Relaxed structures from a DFT study of the aqueous cleavage of the Ge-H bond of GeH(GeH3)2-H (a cluster model of germanium) by HF2⁻; no further explicit waters

They can include metastable forms and fragments. Learned potentials proposed many of the starting structures.

The reactants' complex (2 F, 3 Ge and 9 H atoms, charge -1, singlet), relaxed in B3LYP-D4 in a continuum of water:
14
pbc="F F F"
Ge -2.098 0.948 -0.128
Ge -0.917 -0.692 -1.486
Ge 1.313 -1.161 -0.628
H -0.81 -0.173 -2.939
F 0.912 1.38 2.311
F 3.017 0.577 2.685
H -1.332 2.287 -0.106
H -3.513 1.213 -0.686
H -2.241 0.448 1.325
H -1.735 -2.003 -1.532
H 2.03 -2.212 -1.504
H 2.171 0.12 -0.618
H 1.237 -1.708 0.812
H 1.964 0.976 2.494

The products' complex (2 F, 3 Ge and 9 H atoms, charge -1, singlet), relaxed in B3LYP-D4 in a continuum of water:
14
pbc="F F F"
Ge -0.765 1.155 2.26
Ge 0.428 0.161 0.384
Ge -0.786 -1.078 -1.325
H 2.243 -0.353 -2.363
F 0.52 -1.55 1.452
F 0.394 1.847 -0.658
H 0.094 1.121 3.546
H -1.176 2.625 2.01
H -2.053 0.354 2.555
H 1.971 0.19 0.362
H -0.021 -2.356 -1.739
H -1.054 -0.252 -2.603
H -2.155 -1.533 -0.766
H 2.362 -0.329 -3.115

A reactant or product on its own (2 F and 1 H atoms, charge -1, singlet), relaxed in B3LYP-D4 in a continuum of water:
3
pbc="F F F"
F -0.538 0.275 0.969
F 0.538 -0.275 -0.969
H 0 0 0
